Relaxed structures: I-43d Sc4C3(100) on Fm-3m SrO(100)

1 cell of Sc4C3(100) on 4 of SrO(100), with [001] along [011]; the film is strained by +1.2% and +1.2% in the plane and −0.4% along its normal. The learned potential PET-MAD placed the film on the substrate, for up to three pairs of terminations. DFT then relaxed up to 6 Å on each side of the interface, with the rest of the substrate held and the rest of the film rigid, and the same atoms of each slab alone.

The interface (39 C, 28 O, 52 Sc and 28 Sr atoms), relaxed in r2SCAN+rVV10:
147
Lattice="7.2816 0 0 0 7.2816 0 0 0 53.76" pbc="T T F"
Sr 0 0 6.708
Sr 3.64 0 6.708
Sr 0 3.641 6.708
Sr 3.64 3.641 6.708
O 1.819 1.816 6.779
O 5.46 1.816 6.779
O 1.819 5.457 6.779
O 5.46 5.457 6.779
O 3.639 0.001 9.26
O 7.28 0.001 9.26
Sr 1.821 1.822 9.258
Sr 5.462 1.822 9.258
O 3.639 3.642 9.26
O 7.28 3.642 9.26
Sr 1.821 5.463 9.258
Sr 5.462 5.463 9.258
Sr 0 0 11.84
Sr 3.641 0 11.84
O 1.82 1.82 11.84
O 5.461 1.82 11.84
Sr 0 3.641 11.84
Sr 3.641 3.641 11.84
O 1.82 5.461 11.84
O 5.461 5.461 11.84
O 0 0 14.414
O 3.641 0 14.414
Sr 1.82 1.82 14.414
Sr 5.461 1.82 14.414
O 0 3.641 14.414
O 3.641 3.641 14.414
Sr 1.82 5.461 14.414
Sr 5.461 5.461 14.414
Sr 0 0 16.989
Sr 3.641 0 16.989
O 1.82 1.82 16.989
O 5.461 1.82 16.989
Sr 0 3.641 16.989
Sr 3.641 3.641 16.989
O 1.82 5.461 16.989
O 5.461 5.461 16.989
O 3.652 3.634 19.543
Sr 1.778 5.462 19.53
Sr 5.495 5.458 19.521
O 3.66 7.266 19.539
Sr 1.791 1.798 19.562
Sr 5.507 1.808 19.571
O 7.275 3.637 19.62
O 7.27 7.273 19.562
O 1.786 5.446 21.917
O 5.522 1.826 22.03
Sr 3.624 3.634 22.021
Sr 3.675 7.215 21.951
Sr 7.28 3.684 22.234
O 1.973 1.741 22.26
O 5.315 5.443 22.422
Sr 0.024 7.272 22.509
Sc 2.629 1.63 24.275
Sc 4.696 5.417 24.476
C 3.612 3.513 25.033
C 3.919 0.204 25.357
Sc 5.787 2.726 25.367
C 6.643 4.978 25.535
C 0.778 1.489 25.572
Sc 1.375 3.83 25.573
Sc 1.775 6.633 26.099
Sc 6.213 7.174 26.231
C 4.011 6.728 26.646
Sc 3.482 1.672 27.103
Sc 3.996 4.572 27.24
C 5.533 2.412 27.52
C 1.826 4.336 27.638
Sc 0.446 1.791 27.881
Sc 6.9 4.672 27.868
C 0 6.888 28.313
Sc 2.145 6.476 28.971
Sc 5.116 7.155 28.972
C 2.752 1.375 29.281
C 4.669 5.007 29.351
Sc 5.146 2.825 29.674
Sc 2.197 3.549 29.675
C 0.031 3.188 30.227
Sc 0.391 1.021 30.767
Sc 6.95 5.357 30.765
C 5.493 0.498 31.113
C 1.851 5.876 31.114
Sc 3.316 1.02 31.466
Sc 4.027 5.355 31.465
C 3.671 3.187 32.01
Sc 5.839 2.835 32.553
Sc 1.502 3.542 32.553
C 0.988 1.367 32.908
C 6.356 5.011 32.906
Sc 1.505 6.466 33.255
Sc 5.838 7.189 33.256
C 3.672 6.829 33.808
Sc 3.309 1.716 34.346
Sc 4.032 4.662 34.347
C 5.492 2.236 34.695
C 1.852 4.139 34.694
Sc 0.387 1.714 35.046
Sc 6.957 4.661 35.047
C 0.03 6.828 35.59
Sc 2.198 6.476 36.134
Sc 5.142 7.183 36.134
C 2.715 1.37 36.487
C 4.629 5.008 36.489
Sc 5.146 2.825 36.836
Sc 2.197 3.549 36.837
C 0.031 3.188 37.389
Sc 0.391 1.021 37.928
Sc 6.95 5.357 37.926
C 5.493 0.498 38.275
C 1.851 5.876 38.276
Sc 3.316 1.02 38.627
Sc 4.027 5.355 38.627
C 3.671 3.187 39.172
Sc 5.839 2.835 39.715
Sc 1.502 3.542 39.715
C 0.988 1.367 40.07
C 6.356 5.011 40.068
Sc 1.505 6.466 40.417
Sc 5.838 7.189 40.418
C 3.672 6.829 40.97
Sc 3.309 1.716 41.507
Sc 4.032 4.662 41.509
C 5.479 2.154 41.8
C 1.888 4.098 41.879
Sc 0.368 1.753 42.206
Sc 6.98 4.679 42.182
C 0.133 6.822 42.873
Sc 5.233 0.019 43.343
Sc 2.316 6.402 43.255
C 4.777 5.11 43.561
C 2.875 1.307 43.739
Sc 5.101 2.924 43.925
Sc 2.124 3.46 44.089
C 7.243 3.103 44.253
Sc 0.628 0.773 44.993
Sc 7.047 5.206 44.995
C 1.928 5.619 45.421
C 5.591 0.392 45.606
Sc 4.179 5.574 45.599
Sc 3.39 1.319 45.953
C 4.258 3.405 46.218
C 1.298 2.189 46.56
Sc 6.271 2.321 46.591
Sc 2.269 3.977 47.085

The strained slab of I-43d Sc4C3(100) alone (39 C and 52 Sc atoms), relaxed in r2SCAN+rVV10:
91
Lattice="7.2816 0 0 0 7.2816 0 0 0 36" pbc="T T F"
Sc 2.873 1.475 6.543
Sc 4.266 5.344 6.86
C 3.65 3.322 7.436
Sc 5.817 2.786 7.749
C 3.942 0.153 7.781
Sc 1.466 3.758 7.837
C 0.998 1.481 7.99
C 6.417 4.933 8.019
Sc 1.774 6.635 8.368
Sc 6.138 7.098 8.502
C 3.943 6.701 9.07
Sc 3.447 1.696 9.421
Sc 4.056 4.547 9.614
C 5.556 2.336 9.877
C 1.859 4.212 9.952
Sc 0.458 1.736 10.213
Sc 6.96 4.644 10.221
C 0.033 6.85 10.674
Sc 2.184 6.452 11.299
Sc 5.147 7.141 11.312
C 2.775 1.338 11.642
C 4.706 4.976 11.713
Sc 5.169 2.791 12.02
Sc 2.221 3.514 12.022
C 0.055 3.154 12.573
Sc 0.414 0.986 13.113
Sc 6.973 5.322 13.111
C 5.517 0.464 13.46
C 1.875 5.842 13.461
Sc 3.339 0.985 13.812
Sc 4.051 5.321 13.812
C 3.694 3.152 14.356
Sc 5.862 2.801 14.899
Sc 1.525 3.508 14.899
C 1.012 1.332 15.254
C 6.379 4.976 15.253
Sc 1.529 6.432 15.601
Sc 5.862 7.155 15.602
C 3.696 6.795 16.154
Sc 3.333 1.681 16.692
Sc 4.055 4.627 16.694
C 5.516 2.201 17.042
C 1.876 4.105 17.041
Sc 0.41 1.68 17.392
Sc 6.98 4.626 17.393
C 0.053 6.793 17.937
Sc 2.222 6.441 18.48
Sc 5.166 7.148 18.48
C 2.738 1.335 18.834
C 4.652 4.973 18.835
Sc 5.169 2.791 19.182
Sc 2.221 3.514 19.183
C 0.055 3.154 19.735
Sc 0.414 0.986 20.275
Sc 6.973 5.322 20.273
C 5.517 0.464 20.622
C 1.875 5.842 20.623
Sc 3.339 0.985 20.974
Sc 4.051 5.321 20.973
C 3.694 3.152 21.518
Sc 5.862 2.801 22.061
Sc 1.525 3.508 22.061
C 1.012 1.332 22.416
C 6.379 4.976 22.414
Sc 1.529 6.432 22.763
Sc 5.862 7.155 22.764
C 3.696 6.795 23.316
Sc 3.333 1.681 23.854
Sc 4.055 4.627 23.856
C 5.503 2.119 24.147
C 1.912 4.063 24.225
Sc 7.004 4.644 24.528
Sc 0.392 1.719 24.552
C 0.157 6.788 25.219
Sc 2.339 6.368 25.601
Sc 5.256 7.266 25.689
C 4.801 5.076 25.907
C 2.898 1.272 26.085
Sc 5.124 2.889 26.271
Sc 2.148 3.425 26.435
C 7.266 3.068 26.599
Sc 0.651 0.739 27.339
Sc 7.071 5.171 27.341
C 1.951 5.585 27.767
Sc 4.203 5.54 27.945
C 5.614 0.358 27.952
Sc 3.413 1.284 28.299
C 4.281 3.37 28.564
C 1.322 2.155 28.907
Sc 6.295 2.286 28.938
Sc 2.293 3.942 29.431
